Relaxed structures: P4/nmm LaSF(001) on F-43m AlP(100)

2 cells of LaSF(001) on 2 of AlP(100), with [1-10] along [001]; the film is strained by −4.3% and −4.3% in the plane and +4.7% along its normal. The learned potential PET-MAD placed the film on the substrate, for up to three pairs of terminations. DFT then relaxed up to 6 Å on each side of the interface, with the rest of the substrate held and the rest of the film rigid, and the same atoms of each slab alone.

The interface (14 Al, 12 F, 12 La, 14 P and 12 S atoms), relaxed in r2SCAN+rVV10:
64
Lattice="3.8633 3.8633 0 -3.8633 3.8633 0 0 0 51.84" pbc="T T F"
P -1.929 3.616 6.606
P 1.932 4.116 6.607
Al -1.928 5.798 6.635
Al -3.862 3.863 8.015
Al 0 3.86 8.017
P 0.017 1.929 9.407
P -0.017 5.794 9.405
Al -1.929 5.796 10.782
Al 1.932 5.794 10.757
P -1.932 3.863 12.134
P 1.932 3.863 12.134
Al 0 0 13.5
Al 0 3.863 13.5
P 0 1.932 14.866
P 0 5.795 14.866
Al -1.932 1.932 16.232
Al 1.932 1.932 16.232
P -1.932 3.863 17.598
P 1.932 3.863 17.598
Al 0 0.001 18.978
Al 0 3.864 18.962
P -0.001 1.945 20.339
P -0.001 5.783 20.339
Al -1.932 1.932 21.725
Al 1.931 1.933 21.726
P -2.173 3.864 23.101
P 2.172 3.864 23.101
Al -0.001 3.864 23.628
S -0.001 2.06 25.367
S -0.001 5.667 25.367
La -1.976 3.864 26.332
La 1.974 3.864 26.332
F 1.931 1.932 27.986
F -0.001 3.864 28.016
F 3.862 3.864 27.972
F 1.93 5.795 27.986
La -0.001 1.941 29.655
La -0.001 5.786 29.655
S -1.933 3.864 30.574
S 1.93 3.864 30.574
S -0.002 1.931 32.688
S -0.002 5.795 32.688
La -1.933 3.863 33.606
La 1.93 3.863 33.606
F 1.931 1.932 35.262
F -0.001 3.863 35.259
F 3.862 3.863 35.259
F 1.93 5.795 35.262
La -0.002 1.931 36.916
La -0.001 5.795 36.916
S -1.933 3.864 37.832
S 1.93 3.864 37.832
S -0.002 1.931 39.946
S -0.002 5.795 39.946
La -1.935 3.861 40.868
La 1.928 3.861 40.868
F 1.929 1.93 42.537
F -3.86 3.863 42.535
F 0.003 3.863 42.535
F 1.929 5.793 42.537
La -0.005 1.932 44.213
La -0.005 5.795 44.213
S -1.936 3.868 45.207
S 1.927 3.868 45.207

The strained slab of P4/nmm LaSF(001) alone (12 F, 12 La and 12 S atoms), relaxed in r2SCAN+rVV10:
36
Lattice="3.8633 3.8633 0 -3.8633 3.8633 0 0 0 33.6" pbc="T T F"
S -0.004 1.933 6.87
S -0.004 5.797 6.871
La -1.935 3.865 7.872
La 1.928 3.865 7.873
F 1.928 1.934 9.532
F -0.003 3.864 9.531
F 3.86 3.864 9.532
F 1.928 5.797 9.532
La -0.004 1.933 11.194
La -0.004 5.797 11.193
S -1.935 3.865 12.116
S 1.928 3.865 12.116
S -0.004 1.933 14.23
S -0.004 5.796 14.23
La -1.936 3.865 15.148
La 1.927 3.865 15.148
F 1.928 1.934 16.804
F -0.004 3.865 16.801
F 3.86 3.865 16.801
F 1.928 5.797 16.804
La -0.004 1.933 18.458
La -0.004 5.796 18.458
S -1.935 3.865 19.374
S 1.928 3.865 19.374
S -0.004 1.933 21.488
S -0.004 5.796 21.488
La -1.937 3.863 22.41
La 1.926 3.863 22.41
F 0.001 0.002 24.077
F 1.926 1.932 24.079
F 0.001 3.865 24.077
F 1.926 5.795 24.079
La -0.008 1.934 25.755
La -0.008 5.797 25.755
S -1.939 3.87 26.749
S 1.925 3.87 26.749

The interface (14 Al, 12 F, 12 La, 14 P and 12 S atoms), relaxed in r2SCAN+rVV10:
64
Lattice="3.8633 3.8633 0 -3.8633 3.8633 0 0 0 56" pbc="T T F"
P -1.93 3.85 7.109
Al -3.37 3.862 8.801
Al -0.495 3.865 8.806
P 0.002 1.931 10.074
P -0.004 5.797 10.076
Al 1.932 1.963 11.457
Al 1.933 5.763 11.452
P -1.931 3.861 12.793
P 1.931 3.864 12.832
Al 0 0 14.173
Al 0 3.863 14.173
P 0 1.932 15.539
P 0 5.795 15.539
Al -1.932 1.932 16.905
Al 1.932 1.932 16.905
P -1.932 3.863 18.271
P 1.932 3.863 18.271
Al 0 0 19.637
Al 0 3.863 19.637
P -0.025 1.931 21.014
P 0.016 5.795 20.998
Al -1.922 5.792 22.33
Al 1.908 5.792 22.416
P 1.952 3.813 23.758
P -1.91 3.906 23.758
Al 0.014 0.444 25.052
Al 0.014 3.41 25.053
P -0.552 1.927 26.611
S 1.896 3.84 29.053
S -1.968 3.859 29.053
La -0.034 1.917 29.983
La -0.035 5.781 30.081
F 1.893 1.917 31.7
F -0.035 3.844 31.698
F 3.828 3.853 31.698
F 1.901 5.78 31.696
La -1.968 3.848 33.352
La 1.896 3.848 33.353
S -0.036 1.917 34.277
S -0.036 5.78 34.277
S -1.968 3.848 36.391
S 1.896 3.848 36.391
La -0.036 1.916 37.309
La -0.036 5.779 37.309
F 1.896 1.916 38.962
F -0.036 3.848 38.965
F 3.828 3.848 38.965
F 1.896 5.78 38.962
La -1.968 3.848 40.618
La 1.895 3.848 40.618
S -0.036 1.917 41.535
S -0.036 5.78 41.535
S -1.968 3.848 43.649
S 1.896 3.848 43.649
La -0.038 1.914 44.571
La -0.038 5.778 44.571
F 1.9 1.916 46.237
F -0.037 3.846 46.24
F 3.826 3.846 46.24
F 1.9 5.779 46.237
La -1.971 3.848 47.916
La 1.892 3.848 47.916
S -0.039 1.921 48.91
S -0.039 5.784 48.91
